Relaxed structures: Fm-3m Ag(110) on Ia-3 AgSbF6(110)

6 cells of Ag(110) on 1 of AgSbF6(110), with [1-10] along [1-1-1]; the film is strained by −4.1% and −4.1% in the plane and +5.2% along its normal. The learned potential PET-MAD placed the film on the substrate, for up to three pairs of terminations. DFT then relaxed up to 6 Å on each side of the interface, with the rest of the substrate held and the rest of the film rigid, and the same atoms of each slab alone.

The interface (60 Ag, 72 F and 12 Sb atoms), relaxed in r2SCAN+rVV10:
144
Lattice="8.3029 0 0 -2.7677 7.8281 0 0 0 46.08" pbc="T T F"
F 0.068 5.85 6.768
F 5.534 2.807 7.141
F 4.97 0.153 7.547
F 6.122 5.532 8.244
F -0.118 3.686 8.376
F 7.211 1.082 8.455
Sb 5.377 1.667 8.612
Sb -0.299 5.569 8.576
F 3.547 2.148 8.842
Ag 3.839 6.223 8.804
F -0.414 7.453 8.884
F 1.566 5.628 9.022
Ag 1.137 1.671 9.123
F 5.883 3.04 9.828
F 5.264 0.476 10.126
F -0.65 5.326 10.442
F 5.404 7.194 10.391
F 1.642 3.366 10.735
F 3.859 4.896 10.951
F -0.569 1.706 11.555
F 1.793 0.498 11.791
F 3.896 2.429 11.903
Ag 6.609 3.871 12.037
Sb 2.75 3.933 12.166
Sb 5.53 7.825 12.178
Ag 4.169 0.062 12.255
F 1.643 5.456 12.402
F 3.729 7.327 12.528
F 6.075 6.107 12.773
F 1.643 2.943 13.358
F 3.892 4.458 13.604
F 6.075 2.294 13.766
F 0.138 0.622 13.962
F 0.138 7.113 14.124
F -0.54 4.487 14.37
F 3.732 1.893 14.955
F 5.673 0.094 15.201
F 1.803 5.316 15.312
Ag 1.384 1.957 15.559
Sb 5.535 1.957 15.559
Sb 0 5.871 15.559
Ag 4.152 5.871 15.559
F -1.803 6.427 15.805
F 5.397 3.82 15.917
F 7.338 2.021 16.163
F 0.54 7.255 16.747
F -0.138 4.629 16.994
F 2.63 3.292 17.156
F 4.995 1.62 17.352
F 4.411 7.284 17.514
F 1.125 0.971 17.76
F 2.227 5.635 18.344
F 4.57 4.405 18.591
F -1.643 6.314 18.702
Sb 0 0 18.948
Ag 4.152 0 18.948
Ag -1.384 3.914 18.948
Sb 2.768 3.914 18.948
F 7.178 1.514 19.195
F 0.965 3.423 19.306
F 3.308 2.193 19.553
F 4.411 6.857 20.137
F 1.125 0.544 20.383
F 0.54 6.208 20.546
F 2.906 4.536 20.741
F 5.673 3.199 20.903
F 4.995 0.573 21.15
F -1.851 5.84 21.721
F 0.078 4.04 21.941
F 7.386 1.411 22.009
Ag 1.506 2.139 22.062
Sb 5.593 1.949 22.345
Sb -0.054 5.897 22.334
Ag 4.037 6.127 22.313
F 3.793 2.497 22.643
F -0.181 7.761 22.642
F 1.752 5.902 22.934
F 6.148 3.274 23.554
F 5.509 0.67 23.738
F 5.456 7.42 23.837
F -0.583 5.545 24.105
F 1.726 3.361 24.224
F 3.969 4.96 24.468
F 1.967 0.436 25.442
F -0.404 1.836 25.437
Sb 0.132 0.042 25.638
F 3.974 2.443 25.583
Sb 2.843 3.973 25.6
F 1.726 5.467 25.991
F 6.101 6.07 26.149
F 3.875 7.434 26.147
F 1.737 3.006 26.856
Ag 4.312 0.367 27.136
F 3.894 4.519 27.13
Ag -1.088 4.167 27.215
F 0.422 0.411 27.523
Ag 5.769 2.265 28.724
Ag 0.247 6.189 28.71
Ag 3.011 6.248 28.7
Ag 3.008 2.228 28.829
Ag 5.774 6.115 28.82
Ag 0.225 2.352 28.871
Ag 4.398 0.295 30.179
Ag -1.145 4.242 30.234
Ag 1.624 0.29 30.307
Ag 7.16 0.304 30.286
Ag 4.378 4.232 30.282
Ag 1.64 4.272 30.273
Ag 0.242 2.28 31.777
Ag 3.012 2.265 31.757
Ag 5.774 2.266 31.764
Ag 0.243 6.187 31.787
Ag 3.004 6.2 31.765
Ag 5.778 6.174 31.783
Ag 4.393 0.32 33.25
Ag 1.625 0.32 33.288
Ag 7.161 0.314 33.284
Ag -1.144 4.224 33.26
Ag 1.628 4.227 33.281
Ag 4.39 4.227 33.28
Ag 0.241 2.272 34.811
Ag 3.009 2.272 34.811
Ag 5.777 2.272 34.811
Ag 0.241 6.186 34.811
Ag 3.009 6.186 34.811
Ag 5.777 6.186 34.811
Ag 1.629 0.315 36.32
Ag 4.397 0.315 36.32
Ag 7.165 0.315 36.32
Ag -1.139 4.229 36.32
Ag 1.629 4.229 36.32
Ag 4.397 4.229 36.32
Ag 0.243 2.273 37.87
Ag 3.01 2.273 37.87
Ag 5.778 2.273 37.87
Ag 0.243 6.188 37.87
Ag 3.01 6.188 37.87
Ag 5.778 6.188 37.87
Ag 1.625 0.317 39.321
Ag 4.393 0.317 39.321
Ag 7.16 0.317 39.321
Ag -1.143 4.231 39.321
Ag 1.625 4.231 39.321
Ag 4.393 4.231 39.321

The slab of Ia-3 AgSbF6(110) alone (12 Ag, 72 F and 12 Sb atoms), relaxed in r2SCAN+rVV10:
96
Lattice="8.3029 0 0 -2.7677 7.8281 0 0 0 34.56" pbc="T T F"
F 0.068 5.85 6.792
F 5.534 2.807 7.165
F 4.97 0.153 7.572
F 6.122 5.532 8.269
F -0.118 3.686 8.4
F 7.211 1.082 8.48
Sb 5.377 1.667 8.637
Sb -0.299 5.569 8.601
Ag 3.839 6.223 8.829
F 3.547 2.148 8.867
F -0.414 7.453 8.909
F 1.566 5.628 9.047
Ag 1.137 1.671 9.147
F 5.883 3.04 9.852
F 5.264 0.476 10.15
F 5.404 7.194 10.415
F -0.65 5.326 10.466
F 1.642 3.366 10.76
F 3.859 4.896 10.976
F -0.569 1.706 11.579
F 1.793 0.498 11.816
F 3.896 2.429 11.928
Ag 6.609 3.871 12.061
Sb 2.75 3.933 12.191
Sb 5.53 7.825 12.203
Ag 4.169 0.062 12.28
F 1.643 5.456 12.426
F 3.729 7.327 12.552
F 6.075 6.107 12.798
F 1.643 2.943 13.382
F 3.892 4.458 13.628
F 6.075 2.294 13.791
F 0.138 0.622 13.986
F 0.138 7.113 14.148
F -0.54 4.487 14.395
F 3.732 1.893 14.979
F 5.673 0.094 15.225
F 1.803 5.316 15.337
Ag 1.384 1.957 15.583
Sb 5.535 1.957 15.583
Sb 0 5.871 15.583
Ag 4.152 5.871 15.583
F -1.803 6.427 15.83
F 5.397 3.82 15.941
F 7.338 2.021 16.188
F 0.54 7.255 16.772
F -0.138 4.629 17.018
F 2.63 3.292 17.18
F 4.995 1.62 17.376
F 4.411 7.284 17.538
F 1.125 0.971 17.785
F 2.227 5.635 18.369
F 4.57 4.405 18.615
F -1.643 6.314 18.727
Sb 0 0 18.973
Ag 4.152 0 18.973
Ag -1.384 3.914 18.973
Sb 2.768 3.914 18.973
F 7.178 1.514 19.219
F 0.965 3.423 19.331
F 3.308 2.193 19.577
F 4.411 6.857 20.161
F 1.125 0.544 20.408
F 0.54 6.208 20.57
F 2.906 4.536 20.766
F 5.673 3.199 20.928
F 4.995 0.573 21.174
F -1.823 5.849 21.739
F 0.086 4.023 21.984
F 7.354 1.407 22.122
Ag 1.43 2.023 22.262
Sb -0.028 5.88 22.345
Sb 5.556 1.949 22.361
Ag 4.181 5.621 22.485
F 3.761 2.527 22.615
F -0.138 7.737 22.739
F 1.762 5.906 22.979
F 6.092 3.309 23.573
F 5.39 0.71 23.783
F -0.589 5.546 24.125
F 5.227 7.064 24.079
F 1.439 3.17 24.393
F 3.649 4.612 24.68
Ag 1.176 7.502 25.382
F 7.547 1.421 25.498
F 1.614 0.155 25.637
F 3.6 2.12 25.656
Ag -0.96 3.76 25.739
Sb 2.531 3.674 25.896
Sb 5.337 7.472 25.942
F 1.37 5.203 26.053
F 3.504 7.01 26.137
F 5.921 5.685 26.273
F 1.263 2.78 26.971
F 3.559 4.205 27.354
F 8.236 0.075 27.747

The strained slab of Fm-3m Ag(110) alone (48 Ag atoms), relaxed in r2SCAN+rVV10:
48
Lattice="8.3029 0 0 -2.7677 7.8281 0 0 0 24" pbc="T T F"
Ag 0.238 2.258 6.758
Ag 3.006 2.258 6.758
Ag 5.773 2.259 6.758
Ag 0.238 6.171 6.759
Ag 3.006 6.171 6.759
Ag 5.774 6.17 6.759
Ag 1.622 0.301 8.194
Ag 4.39 0.301 8.194
Ag 7.157 0.3 8.193
Ag -1.145 4.214 8.196
Ag 1.622 4.214 8.195
Ag 4.39 4.214 8.195
Ag 0.238 2.256 9.727
Ag 3.006 2.257 9.727
Ag 5.773 2.256 9.727
Ag 0.238 6.172 9.726
Ag 3.006 6.171 9.727
Ag 5.773 6.172 9.727
Ag 1.621 0.3 11.224
Ag 4.389 0.3 11.223
Ag 7.157 0.3 11.224
Ag -1.146 4.214 11.223
Ag 1.621 4.214 11.223
Ag 4.389 4.214 11.223
Ag 0.237 2.256 12.763
Ag 3.004 2.256 12.763
Ag 5.772 2.256 12.763
Ag 0.237 6.17 12.763
Ag 3.004 6.17 12.763
Ag 5.772 6.17 12.763
Ag 1.625 0.299 14.272
Ag 4.392 0.299 14.272
Ag 7.16 0.299 14.272
Ag -1.143 4.213 14.272
Ag 1.625 4.213 14.272
Ag 4.392 4.213 14.272
Ag 0.238 2.257 15.822
Ag 3.006 2.257 15.822
Ag 5.773 2.257 15.822
Ag 0.238 6.171 15.822
Ag 3.006 6.171 15.822
Ag 5.773 6.171 15.822
Ag 1.62 0.3 17.273
Ag 4.388 0.3 17.273
Ag 7.156 0.3 17.273
Ag -1.147 4.215 17.273
Ag 1.62 4.215 17.273
Ag 4.388 4.215 17.273
